Relaxed point defects in BaGa2Se4 (Cccm)

Each is one defect in a periodic cell, named by the atoms that it adds and removes. Nearby atoms may have rearranged, and its site needn't be the most stable one. Unless it was free, the lattice is the bulk crystal's, which may come from another functional.

One interstitial Ga atom (Ba8Ga17Se32, charge +2, atomic moments summing to 0.6 μB), relaxed in r2SCAN:
57
Lattice="12.5986 0 0 6.2993 -11.4037 0 6.2993 0 -11.4643" pbc="T T T"
Se 23.734 -10.431 -11.457
Ga 9.444 -2.869 -11.459
Se 14.075 -0.977 -11.462
Se 17.348 -10.35 -11.386
Ga 22.009 -8.776 -11.361
Ga 18.9 -8.464 -11.422
Ga 18.908 -2.944 -11.407
Ga 15.799 -2.634 -11.375
Se 7.86 -1.057 -11.374
Ga 12.603 -5.69 -9.833
Se 14.057 -8.259 -9.659
Se 11.148 -3.137 -9.658
Se 20.458 -8.605 -9.552
Se 17.33 -2.796 -9.551
Ba 12.599 -11.339 -8.527
Ba 9.138 -5.706 -8.479
Ba 16.068 -5.7 -8.48
Ba 12.603 -0.065 -8.531
Se 11.015 -8.457 -7.595
Se 14.191 -2.948 -7.591
Se 17.344 -8.626 -7.546
Se 7.867 -2.777 -7.548
Ga 12.608 -8.409 -5.76
Se 14.291 -6.7 -5.786
Se 10.915 -4.712 -5.786
Ga 12.59 -2.997 -5.76
Se 14.075 -10.37 -5.721
Se 20.452 -10.411 -5.725
Ga 15.757 -8.66 -5.711
Ga 9.454 -8.614 -5.735
Ga 18.892 -8.531 -5.682
Se 7.885 -6.732 -5.662
Se 17.313 -4.686 -5.653
Ga 6.307 -2.888 -5.693
Ga 9.446 -2.754 -5.707
Ga 15.746 -2.803 -5.724
Se 4.748 -1.007 -5.727
Se 11.122 -1.038 -5.726
Se 11.048 -8.509 -3.91
Se 14.142 -2.916 -3.906
Se 7.879 -2.811 -3.855
Se 17.313 -8.615 -3.85
Ba 12.538 -11.351 -2.895
Ba 9.511 -5.694 -2.94
Ba 15.69 -5.724 -2.933
Ba 12.662 -0.065 -2.893
Se 7.934 -8.581 -1.884
Se 4.672 -2.833 -1.884
Se 14.22 -8.573 -1.767
Se 11.006 -2.851 -1.768
Ga 6.298 -2.869 -0.153
Ga 6.31 -8.534 -0.148
Se 4.668 -6.722 -0.062
Se 7.936 -4.685 -0.073
Ga 9.463 -8.537 0
Se 10.997 -6.661 -0.007
Se 14.21 -4.747 -0.004

Se in place of one Ba atom (Ba7Ga16Se33, charge +2), loosely relaxed in r2SCAN:
56
Lattice="12.5986 0 0 6.2993 -11.4037 0 6.2993 0 -11.4643" pbc="T T T"
Se 14.229 -4.769 -11.451
Ga 18.877 -8.593 -11.433
Se 17.103 -6.927 -11.449
Se 10.898 -6.692 -11.424
Ga 18.874 -2.878 -11.389
Ga 15.744 -2.816 -11.419
Se 7.783 -0.968 -11.417
Ga 22.003 -8.628 -11.25
Se 23.77 -10.364 -10.957
Se 10.994 -2.868 -9.658
Se 14.108 -8.548 -9.574
Se 17.294 -2.729 -9.593
Se 20.359 -8.521 -9.515
Ba 9.272 -5.519 -8.643
Ba 15.92 -5.527 -8.593
Ba 12.589 -0.113 -8.614
Se 12.585 -10.226 -8.506
Se 17.432 -8.508 -7.673
Se 7.924 -2.691 -7.663
Se 11.106 -8.526 -7.565
Se 14.199 -2.856 -7.588
Se 14.027 -10.325 -6.157
Ga 15.801 -8.576 -5.931
Ga 6.345 -2.854 -5.873
Se 4.833 -0.933 -5.863
Ga 18.928 -8.578 -5.768
Se 8.09 -6.899 -5.757
Se 14.296 -6.647 -5.764
Se 10.977 -4.76 -5.785
Ga 12.626 -2.999 -5.755
Ga 9.465 -2.805 -5.823
Ga 15.787 -2.695 -5.761
Se 20.405 -10.556 -5.685
Se 17.312 -4.627 -5.729
Se 11.12 -1.064 -5.735
Ga 12.668 -8.337 -5.608
Ga 9.445 -8.887 -5.524
Se 17.258 -8.667 -3.998
Se 7.89 -2.888 -3.98
Se 14.205 -2.874 -3.92
Se 11.115 -8.619 -3.822
Ba 15.761 -5.694 -2.87
Ba 9.443 -5.648 -2.87
Ba 6.342 -0.172 -2.912
Ba 12.551 -0.166 -2.82
Se 7.759 -8.632 -1.859
Se 4.721 -2.903 -1.871
Se 11.012 -2.903 -1.808
Se 14.255 -8.694 -1.732
Ga 9.442 -8.912 -0.178
Se 11.101 -10.571 -0.054
Se 14.204 -4.662 -0.056
Ga 6.23 -8.393 -0.035
Ga 6.276 -3.01 -0.013
Ga 3.118 -2.717 -0.042
Se 7.775 -1.078 -0.023

Se in place of one Ba atom (Ba7Ga16Se33, charge -2), relaxed in r2SCAN:
56
Lattice="12.5986 0 0 6.2993 -11.4037 0 6.2993 0 -11.4643" pbc="T T T"
Se 23.737 -10.421 -11.362
Ga 12.667 -8.537 -11.384
Se 10.984 -6.769 -11.42
Ga 15.764 -2.863 -11.422
Ga 18.895 -2.947 -11.39
Se 7.787 -1.04 -11.39
Se 14.37 -8.632 -9.692
Se 20.385 -8.558 -9.732
Se 11.018 -2.89 -9.64
Se 17.302 -2.909 -9.591
Ba 15.793 -5.756 -8.623
Ba 9.342 -5.727 -8.599
Ba 12.584 -0.045 -8.618
Se 11.814 -7.753 -7.8
Se 10.382 -9.602 -7.747
Se 7.892 -2.871 -7.579
Se 17.35 -8.609 -7.534
Se 14.192 -2.899 -7.518
Se 14.079 -10.357 -5.808
Se 7.993 -6.895 -5.755
Ga 6.311 -2.948 -5.773
Ga 9.435 -2.836 -5.753
Ga 9.383 -8.918 -5.713
Ga 15.769 -8.695 -5.675
Ga 18.883 -8.581 -5.671
Ga 12.746 -8.353 -5.686
Se 17.304 -4.751 -5.72
Se 10.96 -4.746 -5.712
Ga 12.602 -2.994 -5.693
Ga 15.777 -2.823 -5.654
Se 4.786 -1.081 -5.687
Se 11.083 -1.079 -5.707
Se 20.257 -10.591 -5.571
Se 14.432 -6.639 -5.591
Se 11.042 -8.585 -3.992
Se 7.879 -2.918 -3.89
Se 17.335 -8.623 -3.825
Se 14.161 -2.943 -3.839
Ba 9.42 -5.751 -2.906
Ba 6.373 -0.045 -2.942
Ba 15.869 -5.727 -2.799
Ba 12.546 -0.092 -2.733
Se 7.85 -8.587 -1.89
Se 14.264 -8.595 -1.927
Se 4.739 -2.86 -1.852
Se 11.029 -2.937 -1.812
Ga 12.623 -8.469 -0.151
Se 11.156 -10.423 -0.144
Ga 9.499 -8.663 -0.111
Se 10.99 -6.709 -0.147
Ga 15.786 -8.713 -0.021
Se 7.919 -4.768 -0.017
Se 14.256 -4.72 -0.02
Ga 6.296 -2.992 -0.008
Ga 3.127 -2.756 -0.025
Se 7.82 -1.085 -0.002

Se in place of one Ba atom (Ba7Ga16Se33, charge -4), loosely relaxed in r2SCAN:
56
Lattice="12.5986 0 0 6.2993 -11.4037 0 6.2993 0 -11.4643" pbc="T T T"
Se 11.012 -6.817 -11.457
Se 23.619 -10.457 -11.384
Ga 12.638 -8.636 -11.367
Se 20.619 -4.764 -11.404
Ga 15.748 -2.955 -11.413
Ga 12.57 -2.944 -11.428
Ga 9.427 -2.751 -11.392
Ga 18.881 -3.075 -11.326
Se 7.698 -1.11 -11.307
Se 20.26 -8.398 -9.898
Se 14.386 -8.908 -9.759
Se 17.251 -3.115 -9.561
Se 11.039 -2.814 -9.584
Ba 9.485 -5.958 -8.509
Ba 15.464 -5.959 -8.518
Ba 19.545 -11.233 -8.445
Se 12.382 -6.922 -8.037
Se 9.999 -9.571 -7.949
Se 7.938 -2.943 -7.549
Se 14.209 -2.93 -7.461
Se 17.385 -8.683 -7.428
Ga 12.714 -8.131 -6.07
Se 13.986 -10.253 -5.982
Ga 9.378 -8.903 -5.858
Ga 6.338 -2.944 -5.769
Se 4.804 -1.074 -5.754
Se 7.885 -6.865 -5.693
Se 17.336 -4.743 -5.683
Ga 9.453 -2.798 -5.708
Se 11.124 -1.058 -5.699
Ga 15.75 -8.723 -5.587
Se 10.932 -4.707 -5.601
Ga 12.608 -2.993 -5.644
Ga 15.811 -2.834 -5.621
Ga 18.869 -8.618 -5.522
Se 14.552 -6.642 -5.364
Se 20.291 -10.567 -5.274
Se 11.105 -8.454 -4.23
Se 7.874 -2.844 -3.85
Se 14.19 -2.943 -3.8
Se 17.292 -8.706 -3.708
Ba 12.663 -11.356 -3.076
Ba 9.338 -5.804 -2.936
Ba 15.961 -5.691 -2.729
Ba 12.466 -0.181 -2.655
Se 14.25 -8.547 -2.03
Se 7.776 -8.677 -1.923
Se 11.042 -3.066 -1.779
Se 4.705 -2.77 -1.805
Se 11.221 -10.468 -0.258
Ga 12.541 -8.417 -0.32
Ga 9.465 -8.824 -0.198
Se 10.818 -6.764 -0.206
Ga 15.73 -8.683 -0.081
Se 7.835 -4.787 -0.038
Se 7.875 -1.11 -0.028

Se in place of one Ba atom (Ba7Ga16Se33, charge +3, atomic moments summing to 0.7 μB), loosely relaxed in r2SCAN:
56
Lattice="12.5986 0 0 6.2993 -11.4037 0 6.2993 0 -11.4643" pbc="T T T"
Ga 18.872 -8.592 -11.431
Se 17.09 -6.929 -11.444
Se 10.901 -6.681 -11.423
Se 14.23 -4.77 -11.443
Ga 18.884 -2.9 -11.411
Ga 15.725 -2.815 -11.416
Se 7.789 -0.988 -11.392
Ga 22.004 -8.62 -11.251
Se 23.779 -10.35 -10.962
Se 10.989 -2.862 -9.663
Se 14.108 -8.541 -9.58
Se 17.293 -2.718 -9.61
Se 20.357 -8.518 -9.518
Ba 9.278 -5.553 -8.644
Ba 15.917 -5.544 -8.582
Ba 12.599 -0.09 -8.608
Se 12.594 -10.166 -8.531
Se 17.432 -8.508 -7.672
Se 11.102 -8.504 -7.568
Se 14.217 -2.846 -7.573
Se 7.923 -2.704 -7.65
Se 14.023 -10.321 -6.168
Ga 15.802 -8.584 -5.929
Ga 6.325 -2.831 -5.854
Se 4.818 -0.928 -5.851
Ga 18.929 -8.576 -5.768
Se 8.094 -6.898 -5.756
Se 14.301 -6.648 -5.766
Se 10.981 -4.756 -5.791
Ga 9.48 -2.806 -5.828
Se 20.406 -10.556 -5.679
Se 17.323 -4.624 -5.725
Ga 12.623 -2.999 -5.748
Ga 15.799 -2.695 -5.749
Se 11.124 -1.065 -5.732
Ga 12.669 -8.333 -5.611
Ga 9.442 -8.886 -5.513
Se 17.26 -8.673 -3.997
Se 7.891 -2.881 -3.991
Se 14.198 -2.886 -3.915
Se 11.119 -8.613 -3.822
Ba 9.436 -5.673 -2.871
Ba 15.762 -5.733 -2.874
Ba 6.339 -0.146 -2.913
Ba 12.533 -0.142 -2.828
Se 7.761 -8.641 -1.872
Se 4.719 -2.912 -1.865
Se 11.011 -2.901 -1.801
Se 14.25 -8.695 -1.728
Ga 9.45 -8.92 -0.203
Se 11.101 -10.58 -0.054
Ga 6.232 -8.378 -0.052
Se 14.198 -4.683 -0.057
Ga 6.283 -3.02 -0.021
Ga 3.113 -2.748 -0.031
Se 7.768 -1.08 -0.024

Se in place of one Ba atom (Ba7Ga16Se33, charge +1, atomic moments summing to 0.6 μB), relaxed in r2SCAN:
56
Lattice="12.5986 0 0 6.2993 -11.4037 0 6.2993 0 -11.4643" pbc="T T T"
Se 14.332 -4.625 -11.456
Se 20.524 -4.61 -11.462
Ga 15.765 -2.647 -11.459
Se 7.892 -0.904 -11.459
Ga 15.765 -8.641 -11.424
Se 10.967 -6.755 -11.405
Ga 18.965 -2.765 -11.44
Ga 22.038 -8.655 -11.327
Ga 12.656 -8.469 -11.261
Se 23.706 -10.435 -11.122
Se 11.043 -2.844 -9.66
Se 20.409 -8.492 -9.561
Se 17.336 -2.553 -9.583
Se 14.274 -8.581 -9.522
Ba 18.877 -11.398 -8.603
Se 11.054 -11.348 -8.59
Ba 9.446 -5.674 -8.62
Ba 15.773 -5.699 -8.598
Se 7.972 -2.793 -7.696
Se 11.064 -8.87 -7.632
Se 14.13 -2.884 -7.63
Se 17.379 -8.534 -7.547
Se 4.817 -0.96 -6.05
Ga 6.354 -2.929 -5.95
Ga 15.749 -2.733 -5.863
Ga 12.703 -8.678 -5.781
Se 8.063 -6.793 -5.759
Se 14.229 -6.812 -5.769
Se 17.271 -4.641 -5.79
Ga 9.465 -2.783 -5.809
Se 14.239 -10.516 -5.747
Se 20.4 -10.468 -5.704
Ga 9.482 -8.779 -5.728
Ga 15.8 -8.7 -5.705
Ga 18.95 -8.484 -5.724
Se 10.99 -4.715 -5.724
Ga 12.619 -2.951 -5.718
Se 11.111 -1.035 -5.712
Se 7.819 -2.882 -4.012
Se 11.09 -8.619 -3.949
Se 17.381 -8.534 -3.871
Se 14.259 -2.811 -3.942
Ba 9.45 -5.715 -2.875
Ba 15.752 -5.709 -2.875
Ba 6.351 -0.02 -2.91
Ba 18.919 -11.402 -2.834
Se 4.766 -2.869 -1.875
Se 14.274 -8.604 -1.789
Se 11.062 -2.805 -1.803
Se 7.823 -8.563 -1.742
Se 11.126 -10.381 -0.044
Ga 12.617 -8.46 -0.009
Se 10.974 -6.7 -0.027
Ga 6.325 -2.926 -0.024
Ga 3.17 -2.71 -0.027
Se 7.78 -0.953 -0.024

Se in place of one Ba atom (Ba7Ga16Se33, charge -1, atomic moments summing to 0.7 μB), relaxed in r2SCAN:
56
Lattice="12.5986 0 0 6.2993 -11.4037 0 6.2993 0 -11.4643" pbc="T T T"
Ga 12.686 -8.529 -11.398
Se 11.02 -6.744 -11.449
Ga 15.767 -2.856 -11.424
Ga 18.897 -2.936 -11.397
Se 14.125 -1.078 -11.447
Se 7.785 -1.029 -11.41
Se 23.75 -10.405 -11.317
Se 14.368 -8.602 -9.679
Se 20.464 -8.543 -9.672
Se 11.014 -2.868 -9.661
Se 17.307 -2.883 -9.597
Ba 9.408 -5.686 -8.653
Ba 15.802 -5.718 -8.652
Ba 12.537 -0.035 -8.617
Se 11.762 -8.177 -7.876
Se 7.895 -2.872 -7.652
Se 10.222 -9.856 -7.598
Se 14.179 -2.859 -7.565
Se 17.347 -8.57 -7.533
Ga 6.32 -2.934 -5.86
Se 8.056 -6.914 -5.776
Se 10.982 -4.772 -5.757
Se 17.267 -4.687 -5.759
Ga 9.429 -2.862 -5.81
Se 14.15 -10.392 -5.719
Ga 15.786 -8.66 -5.662
Ga 18.875 -8.531 -5.679
Ga 12.75 -8.442 -5.651
Se 14.35 -6.665 -5.657
Ga 12.596 -2.985 -5.729
Ga 15.748 -2.763 -5.713
Se 11.053 -1.093 -5.723
Se 4.801 -1.02 -5.704
Se 20.18 -10.593 -5.516
Ga 9.331 -8.967 -5.524
Se 7.855 -2.93 -3.959
Se 11.067 -8.616 -3.935
Se 14.161 -2.891 -3.883
Se 17.352 -8.534 -3.816
Ba 9.426 -5.722 -2.893
Ba 6.416 -0.064 -2.875
Ba 15.823 -5.681 -2.825
Ba 12.479 -0.088 -2.705
Se 7.892 -8.596 -1.879
Se 14.271 -8.579 -1.886
Se 4.745 -2.849 -1.872
Se 11.025 -2.938 -1.82
Se 11.177 -10.397 -0.094
Ga 9.526 -8.633 -0.089
Ga 12.656 -8.463 -0.095
Se 11.032 -6.697 -0.121
Ga 15.823 -8.683 -0.015
Se 7.92 -4.759 -0.029
Se 14.259 -4.707 -0.033
Ga 6.297 -2.983 -0.02
Ga 3.126 -2.739 -0.05

Se in place of one Ba atom (Ba7Ga16Se33, charge -3, atomic moments summing to 0.6 μB), loosely relaxed in r2SCAN:
56
Lattice="12.5986 0 0 6.2993 -11.4037 0 6.2993 0 -11.4643" pbc="T T T"
Ga 12.575 -2.977 -11.46
Se 23.669 -10.505 -11.445
Ga 12.643 -8.656 -11.408
Se 10.999 -6.852 -11.4
Se 20.59 -4.767 -11.434
Ga 18.874 -3.044 -11.352
Ga 15.753 -2.929 -11.409
Ga 9.41 -2.767 -11.437
Se 7.722 -1.099 -11.344
Se 14.359 -8.877 -9.752
Se 20.335 -8.578 -9.765
Se 17.262 -3.095 -9.567
Se 11.02 -2.886 -9.612
Ba 12.657 -0.03 -8.594
Ba 9.426 -5.877 -8.531
Ba 15.471 -5.926 -8.535
Se 10.393 -9.26 -7.932
Se 12.263 -7.105 -7.863
Se 7.928 -2.887 -7.565
Se 17.33 -8.625 -7.48
Se 14.176 -2.908 -7.494
Se 14.024 -10.275 -5.881
Ga 9.432 -8.793 -5.865
Ga 12.745 -8.198 -5.837
Ga 6.313 -2.922 -5.795
Se 7.913 -6.821 -5.712
Se 17.316 -4.726 -5.717
Ga 12.601 -2.993 -5.661
Ga 9.424 -2.797 -5.707
Ga 15.797 -2.813 -5.658
Se 11.102 -1.053 -5.695
Se 4.785 -1.045 -5.75
Se 20.343 -10.522 -5.599
Ga 15.773 -8.704 -5.586
Ga 18.891 -8.58 -5.638
Se 10.919 -4.698 -5.618
Se 14.547 -6.623 -5.355
Se 11.065 -8.502 -4.106
Se 7.844 -2.868 -3.866
Se 17.37 -8.689 -3.767
Se 14.19 -2.945 -3.828
Ba 12.668 -11.391 -3.017
Ba 9.389 -5.776 -2.899
Ba 12.587 -0.142 -2.762
Ba 15.979 -5.721 -2.719
Se 7.821 -8.649 -1.932
Se 14.238 -8.568 -1.939
Se 11.03 -2.999 -1.793
Se 4.707 -2.801 -1.827
Se 11.178 -10.495 -0.202
Ga 9.471 -8.79 -0.167
Ga 12.576 -8.485 -0.177
Se 10.887 -6.784 -0.128
Ga 15.751 -8.755 -0.031
Se 7.858 -4.794 -0.034
Se 7.842 -1.115 -0.009

Se in place of one Ga atom (Ba8Ga15Se33, charge +3), loosely relaxed in r2SCAN:
56
Lattice="12.5986 0 0 6.2993 -11.4037 0 6.2993 0 -11.4643" pbc="T T T"
Ga 16.063 -8.665 -11.457
Ga 21.992 -8.428 -11.451
Se 10.453 -6.213 -11.454
Se 7.839 -1.079 -11.461
Se 12.857 -8.25 -11.422
Ga 18.665 -2.591 -11.448
Se 14.412 -8.711 -9.623
Se 20.521 -8.556 -9.583
Se 11.037 -2.855 -9.611
Se 17.279 -2.84 -9.595
Ba 15.747 -5.683 -8.558
Ba 12.613 -0.045 -8.597
Ba 6.266 -0.038 -8.45
Ba 9.391 -5.658 -8.35
Se 10.979 -8.556 -7.564
Se 17.157 -8.617 -7.637
Se 14.159 -2.867 -7.6
Se 7.876 -2.811 -7.562
Se 20.335 -10.411 -5.792
Ga 9.354 -8.649 -5.756
Ga 18.795 -8.515 -5.775
Se 14.129 -6.739 -5.778
Se 17.263 -4.685 -5.814
Ga 12.591 -2.942 -5.754
Ga 15.73 -2.766 -5.765
Se 11.073 -1.018 -5.766
Se 14.029 -10.405 -5.693
Ga 15.653 -8.65 -5.735
Ga 12.502 -8.498 -5.694
Se 7.816 -6.748 -5.691
Se 10.956 -4.694 -5.663
Ga 6.295 -2.929 -5.73
Ga 9.438 -2.765 -5.702
Se 4.764 -1.016 -5.707
Se 10.848 -8.634 -3.852
Se 17.262 -8.606 -3.918
Se 7.857 -2.883 -3.876
Se 14.163 -2.852 -3.911
Ba 15.735 -5.684 -3.121
Ba 12.587 -0.06 -3.017
Ba 9.445 -5.699 -2.916
Ba 6.326 -0.052 -2.89
Se 14.252 -8.575 -1.878
Se 4.754 -2.864 -1.874
Se 11.011 -2.875 -1.856
Se 8.071 -8.69 -1.783
Se 11.262 -10.452 -0.017
Se 17.588 -10.026 -0.005
Ga 12.72 -8.467 -0.013
Se 11.077 -6.684 -0.007
Se 14.679 -4.999 -0.018
Se 7.906 -4.8 -0.006
Ga 6.29 -2.983 -0.005
Ga 9.377 -2.87 -0.005
Ga 3.245 -2.811 -0.017
Se 7.833 -1.073 -0.009

Se in place of one Ga atom (Ba8Ga15Se33, charge +1), relaxed in r2SCAN:
56
Lattice="12.5986 0 0 6.2993 -11.4037 0 6.2993 0 -11.4643" pbc="T T T"
Ga 21.945 -8.583 -11.463
Se 12.614 -8.447 -11.46
Se 10.811 -6.623 -11.456
Se 7.803 -1.006 -11.463
Se 14.324 -8.658 -9.563
Se 20.441 -8.531 -9.601
Se 11.033 -2.854 -9.625
Se 17.332 -2.847 -9.626
Ba 15.774 -5.659 -8.58
Ba 6.292 -0.043 -8.555
Ba 12.595 -0.01 -8.595
Ba 9.397 -5.667 -8.538
Se 17.294 -8.55 -7.581
Se 11.017 -8.545 -7.587
Se 7.882 -2.831 -7.562
Se 14.182 -2.837 -7.585
Se 14.22 -6.712 -5.753
Ga 12.599 -2.939 -5.754
Se 14.088 -10.389 -5.73
Se 20.389 -10.392 -5.744
Ga 9.436 -8.642 -5.749
Ga 15.733 -8.638 -5.73
Ga 12.577 -8.466 -5.734
Ga 18.877 -8.467 -5.733
Se 7.924 -6.716 -5.715
Se 10.957 -4.69 -5.733
Se 17.26 -4.686 -5.736
Ga 6.304 -2.934 -5.724
Ga 9.45 -2.756 -5.715
Ga 15.746 -2.758 -5.737
Se 4.79 -1.007 -5.723
Se 11.093 -1.007 -5.744
Se 10.989 -8.566 -3.887
Se 17.309 -8.563 -3.887
Se 7.873 -2.854 -3.881
Se 14.164 -2.856 -3.904
Ba 9.48 -5.667 -2.891
Ba 15.708 -5.677 -2.928
Ba 12.604 -0.052 -2.913
Ba 6.305 -0.021 -2.878
Se 8.022 -8.653 -1.917
Se 14.155 -8.54 -1.868
Se 4.743 -2.862 -1.846
Se 11.043 -2.854 -1.845
Se 11.143 -10.424 -0.011
Se 17.304 -10.385 -0.002
Ga 9.542 -8.671 -0.014
Ga 12.601 -8.459 -0.007
Se 10.952 -6.708 -0.004
Se 7.957 -4.706 -0.006
Se 14.269 -4.694 -0.005
Ga 6.308 -2.948 -0.001
Ga 12.612 -2.942 -0.001
Ga 3.169 -2.753 -0.006
Ga 9.463 -2.776 -0.006
Se 7.831 -1.012 0

Se in place of one Ga atom (Ba8Ga15Se33, charge +2, atomic moments summing to 0.7 μB), loosely relaxed in r2SCAN:
56
Lattice="12.5986 0 0 6.2993 -11.4037 0 6.2993 0 -11.4643" pbc="T T T"
Ga 15.91 -8.674 -11.455
Ga 21.929 -8.43 -11.457
Se 10.618 -6.378 -11.461
Se 12.691 -8.244 -11.422
Se 14.312 -8.681 -9.587
Se 20.441 -8.519 -9.595
Se 17.375 -2.918 -9.627
Se 11.076 -2.846 -9.622
Ba 12.621 -0.033 -8.605
Ba 15.769 -5.663 -8.549
Ba 9.377 -5.64 -8.45
Ba 6.266 -0.088 -8.526
Se 10.976 -8.564 -7.585
Se 17.203 -8.598 -7.607
Se 7.887 -2.82 -7.554
Se 14.198 -2.844 -7.594
Se 20.342 -10.409 -5.751
Ga 9.371 -8.65 -5.759
Se 14.15 -6.735 -5.762
Se 17.279 -4.692 -5.754
Ga 12.614 -2.935 -5.764
Ga 15.763 -2.763 -5.753
Se 11.095 -1.013 -5.762
Se 14.038 -10.406 -5.728
Ga 15.669 -8.652 -5.73
Ga 12.514 -8.495 -5.718
Ga 18.811 -8.503 -5.748
Se 7.846 -6.741 -5.71
Se 10.972 -4.689 -5.718
Ga 6.318 -2.936 -5.71
Ga 9.459 -2.759 -5.709
Se 4.797 -1.014 -5.71
Se 10.892 -8.614 -3.874
Se 17.26 -8.596 -3.897
Se 7.891 -2.863 -3.871
Se 14.181 -2.845 -3.917
Ba 15.699 -5.657 -3.022
Ba 9.471 -5.675 -2.924
Ba 12.574 -0.098 -2.945
Ba 6.334 -0.041 -2.878
Se 14.168 -8.535 -1.876
Se 4.791 -2.855 -1.858
Se 7.955 -8.652 -1.814
Se 11.088 -2.932 -1.847
Se 11.165 -10.442 -0.019
Se 17.474 -10.091 0.001
Ga 12.621 -8.463 -0.016
Se 10.97 -6.707 -0.007
Se 7.956 -4.765 -0.007
Se 14.418 -4.733 -0.012
Ga 6.347 -2.964 -0.003
Ga 12.63 -2.972 0
Ga 9.491 -2.853 -0.009
Ga 3.247 -2.738 -0.014
Se 1.509 -1.053 -0.001
Se 7.902 -1.054 -0.005

Ba in place of one Se atom (Ba9Ga16Se31, charge +2), relaxed in r2SCAN:
56
Lattice="12.5986 0 0 6.2993 -11.4037 0 6.2993 0 -11.4643" pbc="T T T"
Se 23.809 -10.374 -11.415
Ga 22.111 -8.662 -11.394
Ga 12.895 -8.551 -11.442
Se 11.115 -6.773 -11.351
Se 20.438 -4.742 -11.393
Ga 9.41 -2.838 -11.406
Se 7.813 -1.043 -11.404
Se 20.378 -8.519 -9.635
Se 11.07 -2.997 -9.617
Se 17.216 -2.804 -9.648
Ba 13.301 -5.871 -8.69
Ba 12.549 -0.052 -8.675
Ba 9.43 -5.755 -8.647
Ba 18.235 -5.743 -8.615
Ba 6.227 -0.067 -8.574
Se 17.228 -8.693 -7.615
Se 11.116 -8.507 -7.646
Se 7.762 -2.989 -7.601
Se 14.191 -2.87 -7.609
Se 20.423 -10.452 -5.851
Se 7.861 -6.766 -5.872
Se 10.982 -4.764 -5.858
Se 14.059 -10.452 -5.751
Ga 9.429 -8.667 -5.845
Ga 18.851 -8.594 -5.78
Ga 12.585 -2.939 -5.779
Ga 9.425 -2.845 -5.81
Se 11.039 -1.067 -5.81
Ga 15.717 -8.712 -5.731
Ga 12.594 -8.509 -5.677
Se 14.248 -6.758 -5.687
Ga 15.714 -2.857 -5.729
Se 4.753 -1.092 -5.72
Se 17.224 -4.772 -5.64
Ga 6.26 -3.003 -5.65
Se 10.941 -8.602 -3.953
Se 17.302 -8.622 -3.925
Se 7.912 -2.881 -3.916
Se 14.115 -2.94 -3.916
Ba 9.435 -5.759 -2.959
Ba 6.217 -0.026 -2.863
Ba 12.611 -0.031 -2.892
Ba 15.735 -5.785 -2.789
Se 7.832 -8.569 -2.122
Se 11.016 -2.872 -1.865
Se 14.205 -8.618 -1.769
Se 4.608 -2.893 -1.846
Ga 12.476 -8.511 -0.057
Se 7.93 -4.72 -0.14
Ga 6.258 -2.986 -0.106
Ga 9.403 -2.777 -0.068
Se 7.727 -1.048 -0.059
Se 10.911 -10.372 -0.004
Ga 9.135 -8.653 -0.006
Se 10.769 -6.78 -0.027
Ga 12.54 -2.894 -0.003

Ba in place of one Se atom (Ba9Ga16Se31, charge +4), loosely relaxed in r2SCAN:
56
Lattice="12.5986 0 0 6.2993 -11.4037 0 6.2993 0 -11.4643" pbc="T T T"
Ga 12.568 -3.049 -11.453
Ga 18.878 -2.886 -11.46
Ga 21.994 -8.741 -11.377
Ga 18.925 -8.595 -11.426
Ga 15.726 -2.761 -11.404
Se 14.016 -1.096 -11.436
Se 7.846 -1.025 -11.43
Se 14.302 -4.786 -11.338
Se 10.958 -3.015 -9.59
Se 17.326 -2.72 -9.596
Se 20.44 -8.683 -9.55
Ba 12.526 -11.391 -8.567
Ba 12.621 -5.689 -8.592
Ba 8.807 -5.685 -8.537
Ba 12.681 -0.15 -8.534
Ba 16.568 -5.615 -8.433
Se 11.055 -8.472 -7.568
Se 7.82 -2.756 -7.558
Se 17.416 -8.683 -7.462
Se 14.299 -3.009 -7.541
Se 14.362 -6.738 -5.863
Se 10.923 -4.737 -5.859
Ga 9.463 -2.733 -5.788
Se 11.171 -1.061 -5.768
Se 14.115 -10.41 -5.738
Se 20.531 -10.435 -5.696
Ga 15.793 -8.725 -5.703
Ga 9.492 -8.608 -5.665
Ga 12.651 -8.469 -5.705
Ga 12.626 -3.011 -5.739
Se 4.755 -1.027 -5.686
Ga 18.974 -8.583 -5.605
Se 7.908 -6.746 -5.609
Ga 6.34 -2.88 -5.635
Ga 15.805 -2.858 -5.603
Se 17.391 -4.715 -5.488
Se 11.096 -8.494 -3.854
Se 14.135 -3.004 -3.866
Se 7.985 -2.792 -3.88
Se 17.377 -8.647 -3.745
Ba 9.498 -5.598 -2.905
Ba 12.668 -0.222 -2.924
Ba 6.322 -0.076 -2.872
Ba 15.637 -5.76 -2.833
Se 7.923 -8.596 -2.1
Se 14.183 -8.645 -1.788
Se 4.722 -2.977 -1.823
Se 10.973 -2.853 -1.792
Ga 5.822 -8.467 -1.027
Ga 9.695 -8.76 -0.574
Se 17.437 -10.416 -0.105
Se 11.068 -10.529 -0.003
Se 10.932 -6.836 -0.026
Se 4.604 -6.726 -0.006
Se 14.122 -4.729 -0.026
Ga 3.111 -2.858 -0.028
